Relaxed structures from a DFT study of the etch step (*O)Si(CH3)3 + HF(g) + MeOH(g) → (*O)SiF(CH3)2 + CH3OH(g) + CH4(g) (HF replacing CH3, with MeOH as the proton's relay) on α-cristobalite SiO2(101) with 2.4 OSiMe3 and 2.4 OH per nm²

They can include metastable forms and reference structures, such as a clean host or a free molecule. Learned potentials proposed many of the starting structures, and made any amorphous part.

A slab (C13FH53O65Si36), relaxed in r2SCAN+rVV10 with the first 40 atoms held:
168
Lattice="12.8567 0 0 -2.0524 12.6918 0 0 0 27.5" pbc="T T F"
H 7.08 2.814 6
H 3.353 5.987 6
H -0.375 9.16 6
H 8.755 12.333 6
H 1.73 0.184 6.474
H 10.859 3.357 6.474
H 7.132 6.53 6.474
H 3.405 9.703 6.474
O 5.86 1.102 7.332
O 2.133 4.275 7.332
O 11.262 7.448 7.332
O 7.535 10.621 7.332
Si 6.589 2.542 7.355
Si 2.862 5.715 7.355
Si -0.866 8.888 7.355
Si 8.264 12.061 7.355
Si 2.254 0.295 7.843
O 9.267 0.518 7.773
Si 11.383 3.467 7.843
O 5.539 3.691 7.773
Si 7.656 6.64 7.843
O 1.812 6.864 7.773
Si 3.929 9.813 7.843
O 10.941 10.037 7.773
O 0 2.816 7.898
O 9.129 5.989 7.898
O 5.402 9.162 7.898
O 1.675 12.335 7.898
Si 5.232 0.017 8.345
O 2.383 1.84 8.29
Si 1.505 3.19 8.345
O 11.512 5.013 8.29
Si 10.634 6.363 8.345
O 7.785 8.186 8.29
Si 6.907 9.536 8.345
O 4.058 11.358 8.29
O 7.806 2.577 8.414
O 4.078 5.75 8.414
O 0.351 8.923 8.414
O 9.481 12.096 8.414
Si 9.104 1.724 8.833
Si 5.376 4.891 8.844
Si 1.651 8.067 8.846
Si 10.776 11.236 8.85
O 10.411 2.671 8.866
O 6.682 5.842 8.866
O 2.956 9.018 8.864
O -0.773 12.187 8.866
O 5.278 0.646 9.831
O 1.545 3.803 9.844
O 10.682 6.984 9.838
O 6.918 10.146 9.853
O 8.876 1.13 10.309
O 5.169 4.278 10.321
O 1.462 7.484 10.337
O 10.551 10.648 10.336
O 0.441 1.893 11.247
O 9.562 5.072 11.213
O 2.09 11.4 11.176
Si 4.802 0.179 11.297
Si 1.101 3.366 11.334
Si 10.226 6.546 11.324
O 5.857 8.222 11.252
Si 6.485 9.708 11.353
O 11.063 0.564 11.683
O 7.347 3.733 11.746
O -0.145 10.097 11.742
Si 9.573 1.171 11.758
Si 5.838 4.305 11.79
O 3.615 6.944 11.795
Si 2.12 7.543 11.814
Si -1.646 10.68 11.812
O 3.686 1.204 11.857
O 0.004 4.4 11.913
O 9.126 7.582 11.888
O 5.386 10.731 11.964
O 6.049 0.215 12.316
Si 12.534 0.893 12.27
O 9.674 2.682 12.339
O 2.361 3.402 12.344
Si 8.844 4.068 12.26
O 11.485 6.57 12.333
Si 5.122 7.236 12.305
Si 1.347 10.442 12.258
O 5.905 5.814 12.367
O 2.157 9.055 12.39
O 7.752 9.756 12.353
O -1.561 12.196 12.385
O 8.669 0.269 12.732
Si 3.603 2.489 12.836
O 4.958 3.369 12.764
O 1.229 6.617 12.783
O 10.331 9.768 12.808
Si -0.104 5.712 12.856
Si 8.992 8.862 12.875
Si 5.271 12.074 12.851
O 5.212 7.978 13.726
O 1.341 11.175 13.711
H 0.955 12.058 13.748
O 12.474 1.527 13.761
O 8.876 4.693 13.758
H 12.109 2.412 13.864
H 8.332 5.468 13.931
O 3.375 1.952 14.337
H 7.54 2.297 14.306
O -0.289 5.252 14.386
O 8.772 8.349 14.375
O 5.093 11.815 14.447
H 4.827 7.622 14.549
H 0.006 8.258 14.732
H 11.115 8.031 14.841
H 5.972 1.859 14.971
H 3.396 4.982 15.003
H 6.655 6.229 15.019
H 7.974 12.146 15.064
H 9.941 1.2 15.211
C 7.041 1.891 15.187
H 6.175 9.683 15.206
H 3.791 10.501 15.278
C -0.802 7.884 15.37
H 0.755 3.318 15.518
H 4.941 4.266 15.474
Si 7.712 0.208 15.615
C 9.581 0.264 15.644
O 3.259 9.761 15.617
Si 3.124 2.658 15.829
C 3.887 4.352 15.752
Si -0.45 6.108 15.81
Si 8.021 8.15 15.839
C 7.248 6.453 15.909
H 3.816 8.516 15.923
H 0.9 1.637 16.022
H 7.207 2.601 16.003
H 7.982 5.659 16.054
F 4.149 7.584 16.086
C 6.765 9.483 16.098
H 1.647 10.971 16.078
C 1.3 2.641 16.176
H 10.138 5.19 16.171
H 1.953 6.565 16.26
H -0.823 8.511 16.264
H 7.263 10.405 16.402
C 2.24 10.178 16.527
H 9.966 0.199 16.664
H 3.834 4.886 16.702
C 11.077 5.182 16.727
H 1.602 9.312 16.692
H 11.392 4.137 16.813
C 1.117 6.125 16.808
H 6.553 6.415 16.753
H 6.084 9.185 16.899
H 3.676 0.564 17.029
C 3.955 1.616 17.128
H 5.04 1.689 17.092
H 9.788 9.282 17.148
H 1.099 2.93 17.21
H 1.423 5.141 17.157
H 10.011 7.532 17.229
C 9.267 8.324 17.212
C 4.982 12.319 17.248
H 3.893 12.337 17.265
H 2.666 10.501 17.48
H 5.316 11.311 17.496
H 10.898 5.557 17.735
H 0.945 6.747 17.693
H 7.379 0.298 18.04
H 3.633 1.946 18.119
H 8.732 8.302 18.167

A slab (C13FH53O65Si36), relaxed in r2SCAN+rVV10 with the first 40 atoms held:
168
Lattice="12.8567 0 0 -2.0524 12.6918 0 0 0 27.5" pbc="T T F"
H 7.08 2.814 6
H 3.353 5.987 6
H -0.375 9.16 6
H 8.755 12.333 6
H 1.73 0.184 6.474
H 10.859 3.357 6.474
H 7.132 6.53 6.474
H 3.405 9.703 6.474
O 5.86 1.102 7.332
O 2.133 4.275 7.332
O 11.262 7.448 7.332
O 7.535 10.621 7.332
Si 6.589 2.542 7.355
Si 2.862 5.715 7.355
Si -0.866 8.888 7.355
Si 8.264 12.061 7.355
Si 2.254 0.295 7.843
O 9.267 0.518 7.773
Si 11.383 3.467 7.843
O 5.539 3.691 7.773
Si 7.656 6.64 7.843
O 1.812 6.864 7.773
Si 3.929 9.813 7.843
O 10.941 10.037 7.773
O 0 2.816 7.898
O 9.129 5.989 7.898
O 5.402 9.162 7.898
O 1.675 12.335 7.898
Si 5.232 0.017 8.345
O 2.383 1.84 8.29
Si 1.505 3.19 8.345
O 11.512 5.013 8.29
Si 10.634 6.363 8.345
O 7.785 8.186 8.29
Si 6.907 9.536 8.345
O 4.058 11.358 8.29
O 7.806 2.577 8.414
O 4.078 5.75 8.414
O 0.351 8.923 8.414
O 9.481 12.096 8.414
Si 9.103 1.724 8.835
Si 5.377 4.891 8.847
Si 1.647 8.068 8.84
Si 10.777 11.236 8.848
O 10.412 2.67 8.866
O 6.681 5.846 8.865
O 2.957 9.014 8.865
O -0.773 12.188 8.867
O 5.292 0.649 9.831
O 1.531 3.803 9.846
O 10.731 6.99 9.824
O 6.903 10.112 9.874
O 8.88 1.137 10.317
O 5.186 4.285 10.33
O 1.412 7.493 10.327
O 10.556 10.644 10.333
O 9.6 5.068 11.192
O 2.157 11.386 11.177
Si 4.845 0.177 11.306
O 0.478 1.886 11.279
Si 1.121 3.367 11.347
Si 10.261 6.54 11.296
O 5.858 8.229 11.373
Si 6.515 9.701 11.397
O 11.084 0.585 11.663
O 3.601 6.939 11.674
O -0.106 10.112 11.696
Si 9.596 1.191 11.758
O 7.373 3.772 11.754
Si 5.855 4.316 11.802
Si 2.108 7.531 11.78
O 9.145 7.587 11.793
Si -1.616 10.67 11.797
O 3.716 1.18 11.88
O 0.023 4.383 11.958
O 5.441 10.732 12.046
Si 1.38 10.435 12.239
O 6.101 0.222 12.316
Si 12.55 0.882 12.281
O 9.689 2.698 12.343
O 2.407 3.408 12.321
Si 8.874 4.093 12.264
O 11.505 6.575 12.321
Si 5.051 7.207 12.337
O 5.881 5.819 12.393
O 2.176 9.036 12.387
O 7.806 9.742 12.37
O -1.553 12.179 12.385
O 8.717 0.29 12.756
Si 3.631 2.484 12.837
O 4.994 3.347 12.76
O 1.25 6.607 12.776
Si 9.051 8.82 12.836
O 10.389 9.73 12.79
Si -0.095 5.717 12.87
Si 5.319 12.103 12.893
O 1.36 11.157 13.695
H 0.978 12.04 13.745
O 12.47 1.481 13.785
O 8.928 4.73 13.755
H 12.086 2.354 13.914
H 8.548 5.602 13.906
O 4.941 7.726 13.858
H 4.282 8.366 14.17
O 3.384 1.97 14.34
O 8.884 8.18 14.295
H 7.558 2.341 14.413
O -0.297 5.321 14.413
O 5.133 11.865 14.49
H 0.042 8.368 14.583
H 11.173 8.117 14.839
H 5.94 1.869 14.924
H 6.205 9.447 14.907
H 10.04 0.272 14.996
H 3.62 4.987 15.018
C 6.982 1.918 15.239
H 6.634 6.338 15.232
C -0.704 8.012 15.301
H 4.157 10.403 15.255
H 7.49 10.539 15.412
H 0.827 3.463 15.453
H 5.089 4.166 15.532
O 3.693 9.581 15.502
Si 7.645 0.248 15.715
C 6.946 9.633 15.68
Si 3.156 2.687 15.834
C 4.037 4.325 15.781
Si -0.312 6.261 15.797
Si 8.129 8.225 15.781
C 9.495 0.385 15.933
H 2.139 6.631 15.93
H 2.046 10.805 15.858
H 0.883 1.794 16.019
H 7.059 2.623 16.072
C 1.328 2.784 16.143
C 7.318 6.577 16.05
H 1.808 9.072 16.107
H 8.038 5.763 16.163
H -0.668 8.68 16.164
C 2.5 9.898 16.245
H 9.719 1.386 16.314
H 10.306 5.423 16.43
C 1.357 6.289 16.614
H 4.428 8.607 16.557
H 6.437 9.795 16.63
H 7.838 12.356 16.65
H 3.999 4.862 16.731
C 11.292 5.438 16.898
H 9.874 9.545 16.937
H 3.588 0.529 16.96
H 1.661 5.321 17.007
H 6.709 6.62 16.957
C 3.886 1.568 17.128
H 11.595 4.4 17.059
C 9.362 8.598 17.124
H 4.973 1.613 17.155
H 1.125 3.119 17.163
H 3.744 12.214 17.224
H 10.114 7.822 17.25
F 4.677 8.062 17.301
H 2.741 9.998 17.306
C 4.829 12.29 17.283
H 1.335 6.99 17.454
H 5.226 11.309 17.552
H 11.208 5.915 17.876
H 7.115 0.279 18.106
H 3.517 1.856 18.116
H 8.82 8.693 18.07

A slab (C13FH53O65Si36), relaxed in r2SCAN+rVV10 with the first 40 atoms held:
168
Lattice="12.8567 0 0 -2.0524 12.6918 0 0 0 27.5" pbc="T T F"
H 7.08 2.814 6
H 3.353 5.987 6
H -0.375 9.16 6
H 8.755 12.333 6
H 1.73 0.184 6.474
H 10.859 3.357 6.474
H 7.132 6.53 6.474
H 3.405 9.703 6.474
O 5.86 1.102 7.332
O 2.133 4.275 7.332
O 11.262 7.448 7.332
O 7.535 10.621 7.332
Si 6.589 2.542 7.355
Si 2.862 5.715 7.355
Si -0.866 8.888 7.355
Si 8.264 12.061 7.355
Si 2.254 0.295 7.843
O 9.267 0.518 7.773
Si 11.383 3.467 7.843
O 5.539 3.691 7.773
Si 7.656 6.64 7.843
O 1.812 6.864 7.773
Si 3.929 9.813 7.843
O 10.941 10.037 7.773
O 0 2.816 7.898
O 9.129 5.989 7.898
O 5.402 9.162 7.898
O 1.675 12.335 7.898
Si 5.232 0.017 8.345
O 2.383 1.84 8.29
Si 1.505 3.19 8.345
O 11.512 5.013 8.29
Si 10.634 6.363 8.345
O 7.785 8.186 8.29
Si 6.907 9.536 8.345
O 4.058 11.358 8.29
O 7.806 2.577 8.414
O 4.078 5.75 8.414
O 0.351 8.923 8.414
O 9.481 12.096 8.414
Si 9.103 1.724 8.832
Si 5.376 4.891 8.849
Si 1.646 8.067 8.841
O 10.411 2.67 8.865
O 6.681 5.844 8.865
O 2.957 9.013 8.867
Si 10.778 11.235 8.854
O -0.773 12.188 8.865
O 5.276 0.635 9.834
O 1.557 3.804 9.843
O 10.687 6.977 9.841
O 6.923 10.159 9.849
O 8.868 1.131 10.306
O 5.18 4.309 10.344
O 1.408 7.484 10.325
O 10.582 10.635 10.341
O 0.524 1.857 11.247
O 9.626 5.031 11.221
O 5.89 8.198 11.211
O 2.147 11.384 11.238
Si 4.856 0.169 11.319
Si 1.145 3.345 11.337
Si 10.269 6.513 11.331
Si 6.524 9.684 11.341
O 11.108 0.596 11.598
O 3.614 6.931 11.64
Si 9.604 1.149 11.738
O 7.363 3.792 11.754
Si 5.844 4.325 11.818
Si 2.111 7.507 11.774
O -0.104 10.107 11.768
Si -1.619 10.662 11.822
O 3.754 1.188 11.902
O 0.031 4.351 11.93
O 9.159 7.525 11.918
O 5.405 10.645 12.021
Si 5.085 7.23 12.223
O 6.151 0.205 12.277
Si 12.559 0.885 12.252
O 2.417 3.398 12.327
Si 8.871 4.057 12.275
O 11.544 6.547 12.319
O 7.793 9.708 12.33
Si 1.391 10.414 12.299
O 9.653 2.645 12.357
O 5.866 5.835 12.426
O 2.19 9.007 12.384
O -1.569 12.173 12.403
O 8.767 0.172 12.696
O 4.99 3.371 12.791
O 1.28 6.559 12.77
O 10.368 9.721 12.801
Si 3.639 2.483 12.867
Si -0.069 5.669 12.868
Si 9.028 8.82 12.887
Si 5.337 12.04 12.858
H 4.734 8.89 13.646
O 12.45 1.522 13.736
O 4.999 7.961 13.689
H 12.095 2.41 13.839
O 8.924 4.681 13.769
O 1.432 11.05 13.791
H 1.114 11.95 13.923
H 8.415 5.477 13.954
H 7.483 2.218 14.347
O 3.384 1.953 14.358
O -0.264 5.213 14.392
O 8.775 8.333 14.386
O 5.154 11.773 14.433
H -0.007 8.162 14.75
H 11.102 7.983 14.902
H 5.902 1.777 14.987
H 6.58 6.249 14.988
C 6.966 1.814 15.221
H 3.397 4.93 15.19
H 2.339 8.843 15.176
H 9.856 1.194 15.282
H 6.173 9.7 15.258
H 7.967 12.138 15.269
H 4.322 7.575 15.357
C -0.808 7.811 15.41
H 0.746 3.253 15.551
H 4.937 4.19 15.65
Si 7.651 0.139 15.665
C 9.515 0.276 15.767
Si -0.497 6.024 15.84
H 3.723 9.774 15.806
Si 3.108 2.572 15.889
C 3.879 4.266 15.914
C 7.202 6.431 15.869
Si 8.015 8.107 15.85
H 0.882 1.548 15.974
H 7.115 2.529 16.036
H 7.911 5.608 15.975
C 3.055 8.929 15.995
H 10.062 5.116 16.065
C 6.774 9.45 16.13
C 1.277 2.543 16.187
O 3.786 7.709 16.157
H -0.786 8.441 16.302
H 1.894 6.382 16.426
H 7.287 10.359 16.449
H 11.282 4.037 16.729
C 10.977 5.086 16.657
H 6.544 6.391 16.743
H 9.857 0.303 16.805
H 3.623 0.396 16.936
H 3.811 4.747 16.892
C 1.01 5.977 16.92
H 2.515 9.105 16.924
H 6.108 9.145 16.941
C 3.902 1.436 17.126
H 4.988 1.502 17.128
H 3.796 11.955 17.117
H 1.051 2.778 17.23
H 10.001 7.46 17.227
C 9.248 8.243 17.233
H 9.756 9.21 17.21
C 4.857 12.173 17.237
H 1.25 4.98 17.284
H 4.52 7.488 17.485
H 5.354 11.262 17.57
H 10.759 5.432 17.669
H 0.814 6.606 17.795
H 7.005 0.221 18.036
H 3.552 1.688 18.131
H 8.701 8.176 18.178
F 5.001 7.358 18.311

A slab (C13FH53O65Si36), relaxed in r2SCAN+rVV10 with the first 40 atoms held:
168
Lattice="12.8567 0 0 -2.0524 12.6918 0 0 0 27.5" pbc="T T F"
H 7.08 2.814 6
H 3.353 5.987 6
H -0.375 9.16 6
H 8.755 12.333 6
H 1.73 0.184 6.474
H 10.859 3.357 6.474
H 7.132 6.53 6.474
H 3.405 9.703 6.474
O 5.86 1.102 7.332
O 2.133 4.275 7.332
O 11.262 7.448 7.332
O 7.535 10.621 7.332
Si 6.589 2.542 7.355
Si 2.862 5.715 7.355
Si -0.866 8.888 7.355
Si 8.264 12.061 7.355
Si 2.254 0.295 7.843
O 9.267 0.518 7.773
Si 11.383 3.467 7.843
O 5.539 3.691 7.773
Si 7.656 6.64 7.843
O 1.812 6.864 7.773
Si 3.929 9.813 7.843
O 10.941 10.037 7.773
O 0 2.816 7.898
O 9.129 5.989 7.898
O 5.402 9.162 7.898
O 1.675 12.335 7.898
Si 5.232 0.017 8.345
O 2.383 1.84 8.29
Si 1.505 3.19 8.345
O 11.512 5.013 8.29
Si 10.634 6.363 8.345
O 7.785 8.186 8.29
Si 6.907 9.536 8.345
O 4.058 11.358 8.29
O 7.806 2.577 8.414
O 4.078 5.75 8.414
O 0.351 8.923 8.414
O 9.481 12.096 8.414
Si 9.104 1.723 8.836
Si 1.648 8.069 8.832
O 10.411 2.671 8.866
Si 5.376 4.889 8.853
O 6.68 5.845 8.866
O 2.957 9.016 8.866
Si 10.779 11.236 8.851
O -0.774 12.191 8.865
O 5.278 0.65 9.83
O 1.52 3.807 9.848
O 10.694 6.988 9.83
O 6.928 10.138 9.857
O 8.886 1.131 10.316
O 5.186 4.294 10.344
O 1.412 7.47 10.304
O 10.588 10.637 10.339
O 9.601 5.061 11.223
O 2.153 11.399 11.203
Si 4.852 0.188 11.315
O 0.492 1.875 11.27
Si 10.259 6.537 11.315
O 5.905 8.216 11.301
Si 1.119 3.362 11.351
Si 6.534 9.704 11.366
O 3.645 6.915 11.598
O 11.1 0.584 11.658
Si 2.15 7.501 11.733
O -0.081 10.1 11.746
Si 9.602 1.168 11.759
O 7.364 3.765 11.765
Si 5.848 4.313 11.822
Si -1.593 10.662 11.81
O 3.741 1.2 11.901
O 9.155 7.568 11.872
O 0.013 4.356 11.994
O 5.426 10.701 12
O 6.134 0.229 12.288
Si 12.566 0.874 12.275
O 2.405 3.412 12.322
Si 8.867 4.073 12.28
O 11.537 6.578 12.297
Si 5.086 7.212 12.269
O 2.238 9.007 12.324
O 7.814 9.754 12.348
Si 1.424 10.403 12.256
O 9.675 2.674 12.353
O 5.888 5.821 12.419
O -1.534 12.174 12.391
O 8.744 0.232 12.74
O 1.301 6.569 12.725
O 4.978 3.372 12.802
O 10.396 9.733 12.8
Si 3.619 2.496 12.868
Si -0.07 5.724 12.861
Si 9.047 8.842 12.868
Si 5.327 12.069 12.868
O 12.497 1.479 13.779
O 8.915 4.699 13.775
O 4.927 7.823 13.768
H 4.589 8.723 13.836
O 1.485 11.02 13.753
H 12.094 2.345 13.9
H 8.559 5.581 13.921
H 1.039 11.854 13.925
O 8.82 8.287 14.348
O 3.342 1.994 14.36
O -0.251 5.426 14.432
O 5.125 11.763 14.432
H 7.704 2.18 14.479
H 0.38 8.538 14.458
H 6.011 1.895 14.883
H -1.311 8.292 14.9
H 2.536 6.678 15.183
H 9.916 0.176 15.261
C 7.032 1.813 15.259
H 1.025 3.552 15.343
C -0.282 8.184 15.251
H 6.703 10.082 15.3
H -0.464 12.381 15.534
Si 7.49 0.071 15.74
Si 0.134 6.431 15.715
H 7.119 6.102 15.805
H 5.839 8.633 15.772
Si 2.749 1.838 15.898
Si 8.278 8.286 15.921
C 6.699 9.257 16.012
H 0.313 2.15 16.131
H 7.134 2.493 16.108
C 1.178 2.814 16.13
C 1.971 6.346 16.058
H -0.147 8.858 16.101
H 1.188 12.073 16.109
C 2.377 0.041 16.207
C 9.308 0.056 16.161
H 8.822 5.855 16.197
H 2.303 5.34 16.318
C 7.964 6.505 16.374
H 9.866 10.043 16.635
H 7.574 11.839 16.671
H 9.531 0.901 16.818
H 4.37 3.479 16.764
H 2.212 7.014 16.891
H 3.345 12.125 16.892
H 10.935 6.011 17.021
C 9.569 9.06 17.011
H 6.566 9.664 17.015
H 4.939 1.845 17.088
C 4.053 2.478 17.065
H 1.198 3.342 17.086
H 4.68 7.128 17.109
H 10.467 8.449 17.096
C 4.407 12.109 17.141
C -0.855 5.831 17.169
H -0.06 12.619 17.224
H -0.72 4.759 17.321
H 7.715 6.445 17.436
H 4.678 11.075 17.369
H 9.149 9.188 18.011
H 6.604 0.006 18.05
H 3.656 2.54 18.082
H -0.556 6.344 18.086
O 4.761 7.185 18.067
H 5.426 5.21 18.257
H 3.661 5.447 18.402
C 4.64 5.872 18.628
H 6.045 7.895 18.645
F 6.835 8.244 19.06
H 4.747 5.987 19.704

A slab (C11FH45O64Si36), relaxed in r2SCAN+rVV10 with the first 40 atoms held:
157
Lattice="12.8567 0 0 -2.0524 12.6918 0 0 0 27.5" pbc="T T F"
H 7.08 2.814 6
H 3.353 5.987 6
H -0.375 9.16 6
H 8.755 12.333 6
H 1.73 0.184 6.474
H 10.859 3.357 6.474
H 7.132 6.53 6.474
H 3.405 9.703 6.474
O 5.86 1.102 7.332
O 2.133 4.275 7.332
O 11.262 7.448 7.332
O 7.535 10.621 7.332
Si 6.589 2.542 7.355
Si 2.862 5.715 7.355
Si -0.866 8.888 7.355
Si 8.264 12.061 7.355
Si 2.254 0.295 7.843
O 9.267 0.518 7.773
Si 11.383 3.467 7.843
O 5.539 3.691 7.773
Si 7.656 6.64 7.843
O 1.812 6.864 7.773
Si 3.929 9.813 7.843
O 10.941 10.037 7.773
O 0 2.816 7.898
O 9.129 5.989 7.898
O 5.402 9.162 7.898
O 1.675 12.335 7.898
Si 5.232 0.017 8.345
O 2.383 1.84 8.29
Si 1.505 3.19 8.345
O 11.512 5.013 8.29
Si 10.634 6.363 8.345
O 7.785 8.186 8.29
Si 6.907 9.536 8.345
O 4.058 11.358 8.29
O 7.806 2.577 8.414
O 4.078 5.75 8.414
O 0.351 8.923 8.414
O 9.481 12.096 8.414
Si 9.104 1.72 8.838
Si 1.649 8.07 8.837
O 10.408 2.673 8.866
Si 5.376 4.892 8.853
O 6.683 5.843 8.865
O 2.957 9.017 8.866
Si 10.777 11.238 8.851
O -0.773 12.189 8.865
O 5.327 0.621 9.836
O 1.511 3.801 9.85
O 10.674 6.963 9.848
O 6.937 10.168 9.832
O 8.888 1.107 10.31
O 1.419 7.499 10.323
O 10.562 10.661 10.344
O 5.163 4.33 10.351
O 1.916 11.55 11.223
Si 4.729 0.284 11.292
O 0.242 2.019 11.289
Si 0.984 3.455 11.338
O 9.395 5.203 11.316
Si 10.129 6.64 11.332
O 5.707 8.362 11.266
Si 6.401 9.822 11.311
O 3.673 1.446 11.655
Si 9.499 1.235 11.796
O 3.529 6.98 11.813
Si 2.052 7.621 11.8
O 9.074 7.781 11.766
Si -1.687 10.76 11.841
O 5.319 10.929 11.777
O 10.967 0.571 11.867
O 7.236 3.778 11.886
Si 5.757 4.422 11.855
O -0.072 4.567 11.855
O -0.207 10.12 11.871
Si 12.464 0.962 12.342
O 9.638 2.777 12.251
Si 8.746 4.127 12.338
Si 5.021 7.34 12.322
O 2.168 9.152 12.315
Si 1.298 10.516 12.31
O -1.572 12.295 12.343
O 5.887 0.273 12.42
O 2.204 3.462 12.398
O 5.851 5.956 12.375
O 11.332 6.651 12.413
O 7.621 9.872 12.366
O 8.5 0.452 12.787
Si 3.508 2.588 12.786
O 4.792 3.572 12.832
O 1.096 6.788 12.786
Si 8.896 8.993 12.82
O 10.212 9.928 12.84
Si 5.172 12.152 12.832
Si -0.201 5.83 12.859
O 5.027 7.99 13.812
O 1.381 11.136 13.806
O 12.507 1.549 13.856
O 8.673 4.661 13.858
H 4.657 8.873 13.915
H 1.153 12.063 13.937
H 12.222 2.454 14.01
O 3.317 1.835 14.19
H 9.403 5.101 14.307
O 8.621 8.432 14.297
O 5.071 11.581 14.334
O -0.321 5.358 14.399
H 8.132 12.377 14.73
H 2.54 6.185 14.976
H -1.22 8.165 14.996
H 0.499 8.555 14.957
H 6.846 5.993 15.087
H 7.988 10.654 15.082
H 7.901 1.637 15.516
F 9.787 6.486 15.512
C -0.274 8.029 15.521
C 7.751 11.651 15.452
Si 0.175 6.229 15.749
Si 8.606 7.583 15.678
Si 5.927 11.869 15.738
Si 3.405 2.001 15.838
H 5.634 3.069 15.801
H 4.365 4.285 15.791
H 1.286 3.261 15.86
C 2.029 6.113 15.939
C 7.042 6.653 15.934
H 2.714 12.623 15.94
H 6.187 7.32 16.039
C 4.658 3.325 16.22
C 7.67 0.922 16.311
H 1.025 1.58 16.302
C 1.697 2.43 16.438
H 2.34 5.188 16.425
H 8.299 11.799 16.387
H 1.05 12.303 16.414
C 3.917 0.335 16.496
H -0.356 8.524 16.493
H 6.64 1.087 16.627
H 2.385 6.943 16.557
H 5.476 9.598 16.598
H 7.117 6.039 16.835
H 9.956 9.281 16.841
C 5.283 10.614 16.953
C 9.092 8.665 17.094
H 4.204 10.719 17.091
H 8.32 1.159 17.158
C -0.638 5.455 17.232
H 11.138 5.591 17.23
H 4.78 3.464 17.297
H -0.428 4.384 17.268
H 8.272 9.332 17.37
H 1.688 2.714 17.493
H 4.199 0.393 17.551
H 5.758 10.722 17.932
H 9.342 8.061 17.969
H -0.237 5.899 18.147

A slab (C11FH45O64Si36), relaxed in r2SCAN+rVV10 with the first 40 atoms held:
157
Lattice="12.8567 0 0 -2.0524 12.6918 0 0 0 27.5" pbc="T T F"
H 7.08 2.814 6
H 3.353 5.987 6
H -0.375 9.16 6
H 8.755 12.333 6
H 1.73 0.184 6.474
H 10.859 3.357 6.474
H 7.132 6.53 6.474
H 3.405 9.703 6.474
O 5.86 1.102 7.332
O 2.133 4.275 7.332
O 11.262 7.448 7.332
O 7.535 10.621 7.332
Si 6.589 2.542 7.355
Si 2.862 5.715 7.355
Si -0.866 8.888 7.355
Si 8.264 12.061 7.355
Si 2.254 0.295 7.843
O 9.267 0.518 7.773
Si 11.383 3.467 7.843
O 5.539 3.691 7.773
Si 7.656 6.64 7.843
O 1.812 6.864 7.773
Si 3.929 9.813 7.843
O 10.941 10.037 7.773
O 0 2.816 7.898
O 9.129 5.989 7.898
O 5.402 9.162 7.898
O 1.675 12.335 7.898
Si 5.232 0.017 8.345
O 2.383 1.84 8.29
Si 1.505 3.19 8.345
O 11.512 5.013 8.29
Si 10.634 6.363 8.345
O 7.785 8.186 8.29
Si 6.907 9.536 8.345
O 4.058 11.358 8.29
O 7.806 2.577 8.414
O 4.078 5.75 8.414
O 0.351 8.923 8.414
O 9.481 12.096 8.414
Si 9.103 1.72 8.838
Si 1.649 8.071 8.837
O 10.408 2.673 8.866
Si 5.376 4.892 8.853
O 6.683 5.843 8.865
O 2.957 9.017 8.866
Si 10.777 11.237 8.852
O -0.773 12.189 8.865
O 5.327 0.622 9.836
O 1.511 3.802 9.849
O 10.675 6.963 9.848
O 6.937 10.169 9.831
O 8.887 1.107 10.31
O 1.417 7.501 10.323
O 10.564 10.659 10.344
O 5.161 4.33 10.351
O 1.918 11.55 11.225
Si 4.731 0.285 11.292
O 0.247 2.02 11.292
Si 0.988 3.457 11.34
O 9.4 5.204 11.323
Si 10.133 6.641 11.334
O 5.714 8.359 11.263
Si 6.403 9.822 11.31
O 3.676 1.447 11.655
Si 9.5 1.234 11.794
O 3.532 6.983 11.804
Si 2.054 7.622 11.797
O 9.079 7.784 11.766
Si -1.685 10.759 11.841
O 5.319 10.924 11.779
O 10.97 0.572 11.86
O 7.238 3.778 11.879
Si 5.758 4.421 11.854
O -0.068 4.568 11.859
O -0.205 10.12 11.872
Si 12.466 0.962 12.341
O 9.638 2.776 12.251
Si 8.747 4.125 12.339
Si 5.023 7.338 12.317
O 2.172 9.152 12.316
Si 1.301 10.516 12.311
O -1.569 12.295 12.341
O 5.892 0.273 12.418
O 2.209 3.466 12.397
O 5.852 5.954 12.374
O 11.339 6.655 12.412
O 7.624 9.875 12.363
O 8.505 0.446 12.785
Si 3.511 2.588 12.787
O 4.796 3.57 12.835
O 1.102 6.789 12.787
Si 8.898 8.995 12.82
O 10.214 9.929 12.842
Si 5.175 12.149 12.832
Si -0.196 5.833 12.862
O 5.022 7.989 13.808
O 1.385 11.134 13.807
O 12.503 1.544 13.856
O 8.666 4.655 13.859
H 4.62 8.858 13.91
H 1.158 12.061 13.941
H 12.223 2.45 14.013
O 3.316 1.833 14.19
H 9.39 5.1 14.313
O 8.618 8.435 14.297
O 5.072 11.583 14.335
O -0.318 5.365 14.403
H 8.132 12.394 14.731
H 0.48 8.561 14.938
H 2.538 6.275 15.012
H -1.239 8.173 14.995
H 6.826 6.012 15.063
H 7.997 10.671 15.084
H 7.879 1.64 15.503
F 9.782 6.484 15.503
C -0.288 8.041 15.514
C 7.754 11.667 15.452
Si 8.6 7.58 15.675
Si 5.928 11.875 15.737
Si 3.381 2.005 15.839
H 5.617 3.062 15.844
H 1.265 3.269 15.826
H 4.354 4.283 15.785
Si 0.163 6.244 15.754
C 7.039 6.645 15.926
C 2.015 6.136 15.961
H 2.679 12.622 15.96
H 6.187 7.309 16.07
C 4.632 3.327 16.233
C 7.653 0.927 16.302
H 0.995 1.593 16.281
C 1.667 2.442 16.416
H 2.331 5.188 16.394
H 8.299 11.818 16.388
H 1.009 12.311 16.421
C 3.88 0.339 16.508
H -0.362 8.545 16.482
H 6.619 1.078 16.609
H 2.349 6.931 16.635
H 5.474 9.604 16.593
H 7.131 6.001 16.805
H 9.958 9.264 16.844
C 5.298 10.619 16.958
C 9.086 8.656 17.093
H 4.224 10.733 17.121
H 8.293 1.179 17.152
C -0.657 5.472 17.234
H 11.116 5.576 17.21
H 4.726 3.48 17.312
H -0.416 4.408 17.295
H 8.271 9.33 17.364
H 1.65 2.735 17.469
H 4.153 0.4 17.565
H 5.796 10.717 17.926
H 9.326 8.051 17.97
H -0.288 5.943 18.149
